Relaxed structures from a DFT study of the reaction Si2H6(g) → SiH3* + SiH3* (dissociative adsorption; the two halves go to neighbouring atoms of two dimers in one row) at whichever two nearby dimer atoms give the lowest path (bare Ge and bare Ge) on clean Si(001)-2×1, with its top two layers of Ge

They can include metastable forms and reference structures, such as a clean host or a free molecule. Learned potentials proposed many of the starting structures, and made any amorphous part.

A slab (Ge32H38Si82), relaxed in r2SCAN+rVV10 with the first 64 atoms held:
152
Lattice="15.3748 0 0 0 15.3748 0 0 0 27.5" pbc="T T F"
H 1.922 0.789 6
H 5.766 0.789 6
H 9.609 0.789 6
H 13.453 0.789 6
H 1.922 3.055 6
H 5.766 3.055 6
H 9.609 3.055 6
H 13.453 3.055 6
H 1.922 4.633 6
H 5.766 4.633 6
H 9.609 4.633 6
H 13.453 4.633 6
H 1.922 6.899 6
H 5.766 6.899 6
H 9.609 6.899 6
H 13.453 6.899 6
H 1.922 8.476 6
H 5.766 8.476 6
H 9.609 8.476 6
H 13.453 8.476 6
H 1.922 10.742 6
H 5.766 10.742 6
H 9.609 10.742 6
H 13.453 10.742 6
H 1.922 12.32 6
H 5.766 12.32 6
H 9.609 12.32 6
H 13.453 12.32 6
H 1.922 14.586 6
H 5.766 14.586 6
H 9.609 14.586 6
H 13.453 14.586 6
Si 1.922 1.922 6.968
Si 5.766 1.922 6.968
Si 9.609 1.922 6.968
Si 13.453 1.922 6.968
Si 1.922 5.766 6.968
Si 5.766 5.766 6.968
Si 9.609 5.766 6.968
Si 13.453 5.766 6.968
Si 1.922 9.609 6.968
Si 5.766 9.609 6.968
Si 9.609 9.609 6.968
Si 13.453 9.609 6.968
Si 1.922 13.453 6.968
Si 5.766 13.453 6.968
Si 9.609 13.453 6.968
Si 13.453 13.453 6.968
Si 0 1.922 8.327
Si 3.844 1.922 8.327
Si 7.687 1.922 8.327
Si 11.531 1.922 8.327
Si 0 5.766 8.327
Si 3.844 5.766 8.327
Si 7.687 5.766 8.327
Si 11.531 5.766 8.327
Si 0 9.609 8.327
Si 3.844 9.609 8.327
Si 7.687 9.609 8.327
Si 11.531 9.609 8.327
Si 0 13.453 8.327
Si 3.844 13.453 8.327
Si 7.687 13.453 8.327
Si 11.531 13.453 8.327
Si 3.884 -0.001 9.691
Si 7.674 0.001 9.677
Si 11.566 -0.001 9.69
Si 15.357 -0.001 9.687
Si 3.861 3.845 9.687
Si 7.653 3.844 9.69
Si 11.545 3.843 9.677
Si 15.334 3.845 9.691
Si 3.88 7.688 9.692
Si 7.662 7.686 9.67
Si 11.566 7.687 9.683
Si 15.359 7.689 9.686
Si 3.86 11.529 9.686
Si 7.652 11.531 9.683
Si 11.557 11.533 9.67
Si 15.338 11.53 9.692
Si 9.606 7.692 10.949
Si 9.613 11.527 10.949
Si 1.911 3.846 10.98
Si 9.605 3.856 10.978
Si 1.931 7.691 10.985
Si 1.912 11.527 10.985
Si 1.933 15.373 10.98
Si 9.613 15.363 10.978
Si 13.423 3.848 11.112
Si 5.754 3.853 11.12
Si 5.786 7.69 11.113
Si 13.465 7.696 11.11
Si 5.753 11.523 11.11
Si 13.432 11.528 11.113
Si 5.795 15.371 11.112
Si 13.465 15.365 11.12
Si 1.922 1.922 12.307
Si 9.609 1.922 12.289
Si 1.912 5.766 12.312
Si 9.577 5.784 12.286
Si 1.922 9.609 12.326
Si 9.609 9.609 12.254
Si 9.641 13.434 12.286
Si 1.931 13.452 12.312
Si 5.766 1.922 12.5
Si 13.453 1.922 12.5
Si 5.774 5.775 12.522
Si 13.429 5.775 12.501
Si 5.793 9.608 12.519
Si 13.426 9.611 12.519
Si 5.789 13.444 12.502
Si 13.445 13.443 12.522
Ge 3.789 1.79 13.848
Ge 11.462 1.784 13.838
Ge 0.055 2.054 13.848
Ge 7.757 2.06 13.838
Ge 0.036 5.631 13.841
Ge 7.778 5.769 13.842
Ge 11.43 5.988 13.814
Ge 11.401 9.53 13.796
Ge 7.818 9.689 13.797
Ge 7.789 13.231 13.815
Ge 11.44 13.449 13.842
Ge 3.807 13.587 13.841
Ge 3.783 5.909 13.85
Ge 3.805 9.466 13.853
Ge 0.038 9.753 13.853
Ge 0.061 13.31 13.85
Ge 2.866 3.85 14.685
Ge 10.46 3.879 14.684
Ge 0.951 7.691 14.679
Ge 2.892 11.528 14.68
Ge 8.758 15.339 14.684
Ge 0.978 15.369 14.684
Ge 8.48 7.731 15.211
Ge 10.74 11.488 15.211
Ge 0.498 3.847 15.537
Ge 3.311 7.688 15.545
Ge 0.532 11.531 15.545
Ge 3.346 15.372 15.536
Ge 8.148 3.891 15.559
Ge 10.977 7.743 15.607
Ge 8.242 11.476 15.607
Ge 11.071 15.327 15.558
H 6.014 8.758 16.992
H 13.199 10.448 16.993
Si 7.176 7.857 17.21
Si 12.047 11.361 17.208
H 6.676 6.507 17.582
H 12.561 12.708 17.571
H 7.993 8.39 18.33
H 11.227 10.843 18.333

A slab (Ge32H38Si82), relaxed in r2SCAN+rVV10 with the first 64 atoms held:
152
Lattice="15.3748 0 0 0 15.3748 0 0 0 27.5" pbc="T T F"
H 1.922 0.789 6
H 5.766 0.789 6
H 9.609 0.789 6
H 13.453 0.789 6
H 1.922 3.055 6
H 5.766 3.055 6
H 9.609 3.055 6
H 13.453 3.055 6
H 1.922 4.633 6
H 5.766 4.633 6
H 9.609 4.633 6
H 13.453 4.633 6
H 1.922 6.899 6
H 5.766 6.899 6
H 9.609 6.899 6
H 13.453 6.899 6
H 1.922 8.476 6
H 5.766 8.476 6
H 9.609 8.476 6
H 13.453 8.476 6
H 1.922 10.742 6
H 5.766 10.742 6
H 9.609 10.742 6
H 13.453 10.742 6
H 1.922 12.32 6
H 5.766 12.32 6
H 9.609 12.32 6
H 13.453 12.32 6
H 1.922 14.586 6
H 5.766 14.586 6
H 9.609 14.586 6
H 13.453 14.586 6
Si 1.922 1.922 6.968
Si 5.766 1.922 6.968
Si 9.609 1.922 6.968
Si 13.453 1.922 6.968
Si 1.922 5.766 6.968
Si 5.766 5.766 6.968
Si 9.609 5.766 6.968
Si 13.453 5.766 6.968
Si 1.922 9.609 6.968
Si 5.766 9.609 6.968
Si 9.609 9.609 6.968
Si 13.453 9.609 6.968
Si 1.922 13.453 6.968
Si 5.766 13.453 6.968
Si 9.609 13.453 6.968
Si 13.453 13.453 6.968
Si 0 1.922 8.327
Si 3.844 1.922 8.327
Si 7.687 1.922 8.327
Si 11.531 1.922 8.327
Si 0 5.766 8.327
Si 3.844 5.766 8.327
Si 7.687 5.766 8.327
Si 11.531 5.766 8.327
Si 0 9.609 8.327
Si 3.844 9.609 8.327
Si 7.687 9.609 8.327
Si 11.531 9.609 8.327
Si 0 13.453 8.327
Si 3.844 13.453 8.327
Si 7.687 13.453 8.327
Si 11.531 13.453 8.327
Si 3.882 0 9.687
Si 7.677 0 9.684
Si 11.567 0 9.69
Si 15.359 0 9.684
Si 3.862 3.845 9.683
Si 7.648 3.842 9.686
Si 11.545 3.841 9.678
Si 15.34 3.843 9.686
Si 3.884 7.687 9.69
Si 7.665 7.687 9.678
Si 11.565 7.687 9.683
Si 15.363 7.688 9.683
Si 3.863 11.531 9.683
Si 7.649 11.533 9.686
Si 11.548 11.534 9.676
Si 15.342 11.532 9.687
Si 1.932 0 10.978
Si 9.622 -0.001 10.989
Si 1.914 3.846 10.978
Si 9.599 3.84 10.973
Si 1.935 7.688 10.982
Si 9.613 7.686 10.965
Si 1.915 11.53 10.979
Si 9.603 11.536 10.967
Si 5.786 0 11.109
Si 13.47 0 11.114
Si 13.434 3.838 11.102
Si 5.749 3.85 11.116
Si 5.783 7.687 11.118
Si 13.468 7.688 11.101
Si 5.749 11.526 11.115
Si 13.435 11.537 11.102
Si 1.922 1.923 12.305
Si 9.608 1.926 12.317
Si 1.92 5.765 12.312
Si 9.569 5.762 12.282
Si 1.925 9.611 12.313
Si 9.578 9.615 12.272
Si 9.608 13.446 12.315
Si 1.922 13.453 12.309
Si 5.765 1.923 12.491
Si 13.45 1.924 12.497
Si 5.782 5.767 12.511
Si 13.464 5.763 12.478
Si 5.783 9.609 12.508
Si 13.466 9.612 12.478
Si 5.766 13.453 12.492
Si 13.45 13.45 12.498
Ge 3.79 1.79 13.842
Ge 0.054 2.052 13.841
Ge 0.049 5.623 13.846
Ge 7.773 5.681 13.848
Ge 11.458 5.799 13.771
Ge 3.793 5.903 13.845
Ge 3.799 9.473 13.847
Ge 11.459 9.576 13.77
Ge 0.053 9.741 13.844
Ge 7.782 9.697 13.829
Ge 0.052 13.311 13.846
Ge 7.736 13.319 13.849
Ge 3.791 13.587 13.843
Ge 11.478 1.786 13.856
Ge 7.735 2.059 13.85
Ge 11.476 13.589 13.855
Ge 8.659 0.002 14.683
Ge 2.87 3.848 14.683
Ge 10.498 3.805 14.715
Ge 0.965 7.681 14.682
Ge 2.876 11.528 14.685
Ge 10.499 11.569 14.717
Ge 0.974 15.369 14.681
Ge 8.296 7.696 15.108
Ge 10.785 7.687 15.136
Ge 3.341 0.001 15.532
Ge 11.026 0 15.538
Ge 0.501 3.837 15.535
Ge 8.134 3.865 15.532
Ge 3.328 7.687 15.535
Ge 0.505 11.526 15.536
Ge 8.131 11.505 15.523
H 13.48 7.761 16.752
Si 12.044 7.702 17.144
Si 7.422 7.814 17.318
H 6.114 8.515 17.271
H 7.226 6.451 17.873
H 11.809 6.464 17.931
H 11.719 8.89 17.972
H 8.347 8.568 18.203

A slab (Ge32H38Si82), relaxed in r2SCAN+rVV10 with the first 64 atoms held:
152
Lattice="15.3748 0 0 0 15.3748 0 0 0 27.5" pbc="T T F"
H 1.922 0.789 6
H 5.766 0.789 6
H 9.609 0.789 6
H 13.453 0.789 6
H 1.922 3.055 6
H 5.766 3.055 6
H 9.609 3.055 6
H 13.453 3.055 6
H 1.922 4.633 6
H 5.766 4.633 6
H 9.609 4.633 6
H 13.453 4.633 6
H 1.922 6.899 6
H 5.766 6.899 6
H 9.609 6.899 6
H 13.453 6.899 6
H 1.922 8.476 6
H 5.766 8.476 6
H 9.609 8.476 6
H 13.453 8.476 6
H 1.922 10.742 6
H 5.766 10.742 6
H 9.609 10.742 6
H 13.453 10.742 6
H 1.922 12.32 6
H 5.766 12.32 6
H 9.609 12.32 6
H 13.453 12.32 6
H 1.922 14.586 6
H 5.766 14.586 6
H 9.609 14.586 6
H 13.453 14.586 6
Si 1.922 1.922 6.968
Si 5.766 1.922 6.968
Si 9.609 1.922 6.968
Si 13.453 1.922 6.968
Si 1.922 5.766 6.968
Si 5.766 5.766 6.968
Si 9.609 5.766 6.968
Si 13.453 5.766 6.968
Si 1.922 9.609 6.968
Si 5.766 9.609 6.968
Si 9.609 9.609 6.968
Si 13.453 9.609 6.968
Si 1.922 13.453 6.968
Si 5.766 13.453 6.968
Si 9.609 13.453 6.968
Si 13.453 13.453 6.968
Si 0 1.922 8.327
Si 3.844 1.922 8.327
Si 7.687 1.922 8.327
Si 11.531 1.922 8.327
Si 0 5.766 8.327
Si 3.844 5.766 8.327
Si 7.687 5.766 8.327
Si 11.531 5.766 8.327
Si 0 9.609 8.327
Si 3.844 9.609 8.327
Si 7.687 9.609 8.327
Si 11.531 9.609 8.327
Si 0 13.453 8.327
Si 3.844 13.453 8.327
Si 7.687 13.453 8.327
Si 11.531 13.453 8.327
Si 3.878 0.001 9.687
Si 7.674 0 9.678
Si 11.57 0.001 9.686
Si 3.863 3.844 9.688
Si 7.654 3.843 9.693
Si 11.544 3.841 9.681
Si 15.333 3.844 9.694
Si 3.884 7.688 9.692
Si 7.672 7.688 9.68
Si 11.568 7.688 9.685
Si 15.359 7.691 9.689
Si 3.86 11.529 9.685
Si 7.642 11.53 9.67
Si 11.556 11.531 9.671
Si 15.347 11.531 9.683
Si 15.354 15.372 9.689
Si 9.596 11.513 10.929
Si 1.93 -0.001 10.982
Si 1.911 3.846 10.981
Si 9.606 3.85 10.985
Si 1.934 7.69 10.984
Si 9.621 7.693 10.968
Si 1.914 11.529 10.984
Si 9.623 15.366 10.972
Si 5.786 0.003 11.104
Si 13.421 3.846 11.119
Si 5.755 3.854 11.123
Si 5.788 7.689 11.116
Si 13.463 7.698 11.116
Si 5.754 11.521 11.109
Si 13.446 11.529 11.098
Si 13.46 15.359 11.124
Si 9.642 13.421 12.248
Si 1.921 1.922 12.309
Si 9.612 1.914 12.304
Si 1.916 5.766 12.314
Si 9.584 5.776 12.3
Si 1.927 9.61 12.322
Si 9.618 9.62 12.272
Si 1.924 13.453 12.313
Si 5.764 1.92 12.5
Si 13.452 1.915 12.505
Si 5.782 5.774 12.522
Si 13.43 5.777 12.506
Si 5.784 9.61 12.516
Si 13.432 9.625 12.516
Si 13.436 13.429 12.522
Si 5.756 13.451 12.482
Ge 7.781 13.376 13.749
Ge 3.788 1.788 13.849
Ge 0.055 2.052 13.85
Ge 0.039 5.629 13.842
Ge 3.79 5.908 13.849
Ge 11.438 6.026 13.826
Ge 7.809 9.621 13.799
Ge 11.418 9.735 13.808
Ge 0.046 9.752 13.847
Ge 11.419 13.282 13.817
Ge 3.793 13.583 13.848
Ge 11.466 1.756 13.852
Ge 7.748 2.074 13.852
Ge 7.782 5.753 13.851
Ge 3.801 9.47 13.856
Ge 0.053 13.305 13.851
Ge 8.743 0.018 14.706
Ge 2.871 3.85 14.683
Ge 10.466 3.89 14.686
Ge 0.954 7.689 14.676
Ge 2.885 11.525 14.699
Ge 0.972 15.365 14.685
Ge 8.456 7.701 15.198
Ge 8.487 11.525 15.214
Ge 0.502 3.845 15.535
Ge 8.142 3.898 15.537
Ge 3.315 7.686 15.542
Ge 0.512 11.527 15.55
Ge 3.342 15.371 15.538
Ge 10.957 7.812 15.61
Ge 11.064 15.25 15.561
Ge 10.992 11.508 15.657
H 5.606 11.657 16.633
H 6.031 8.733 17.036
Si 7.018 11.856 17.067
Si 7.141 7.756 17.19
H 6.557 6.414 17.454
H 7.171 13.268 17.513
H 7.302 10.959 18.214
H 7.968 8.156 18.358
